Relaxed crystal structures

LuPtBi (F-43m), relaxed in PBE:
{"group": "F-43m", "cell": {"a": 6.68}, "sites": [["Lu", "4a", 0, 0, 0], ["Pt", "4c", 0.25, 0.25, 0.25], ["Bi", "4b", 0.5, 0.5, 0.5]]}

TaIrSn (F-43m), relaxed in PBE:
{"group": "F-43m", "cell": {"a": 6.231}, "sites": [["Ta", "4a", 0, 0, 0], ["Ir", "4c", 0.25, 0.25, 0.25], ["Sn", "4b", 0.5, 0.5, 0.5]]}

HfIrBi (F-43m), relaxed in PBE:
{"group": "F-43m", "cell": {"a": 6.464}, "sites": [["Hf", "4a", 0, 0, 0], ["Ir", "4c", 0.25, 0.25, 0.25], ["Bi", "4b", 0.5, 0.5, 0.5]]}

LuPtAu (F-43m), relaxed in PBE:
{"group": "F-43m", "cell": {"a": 6.544}, "sites": [["Pt", "4a", 0, 0, 0], ["Lu", "4c", 0.25, 0.25, 0.25], ["Au", "4b", 0.5, 0.5, 0.5]]}

HfIrAu (F-43m), relaxed in PBE:
{"group": "F-43m", "cell": {"a": 6.305}, "sites": [["Hf", "4a", 0, 0, 0], ["Ir", "4c", 0.25, 0.25, 0.25], ["Au", "4b", 0.5, 0.5, 0.5]]}

HfIr (F-43m), relaxed in PBE:
{"group": "F-43m", "cell": {"a": 5.958}, "sites": [["Hf", "4a", 0, 0, 0], ["Ir", "4c", 0.25, 0.25, 0.25]]}

LuIrBi (F-43m), relaxed in PBE:
{"group": "F-43m", "cell": {"a": 6.633}, "sites": [["Lu", "4a", 0, 0, 0], ["Ir", "4c", 0.25, 0.25, 0.25], ["Bi", "4b", 0.5, 0.5, 0.5]]}

TaIrSi (F-43m), relaxed in PBE:
{"group": "F-43m", "cell": {"a": 5.949}, "sites": [["Ta", "4a", 0, 0, 0], ["Ir", "4c", 0.25, 0.25, 0.25], ["Si", "4b", 0.5, 0.5, 0.5]]}

HfPtBi (F-43m), relaxed in PBE:
{"group": "F-43m", "cell": {"a": 6.587}, "sites": [["Hf", "4a", 0, 0, 0], ["Pt", "4c", 0.25, 0.25, 0.25], ["Bi", "4b", 0.5, 0.5, 0.5]]}
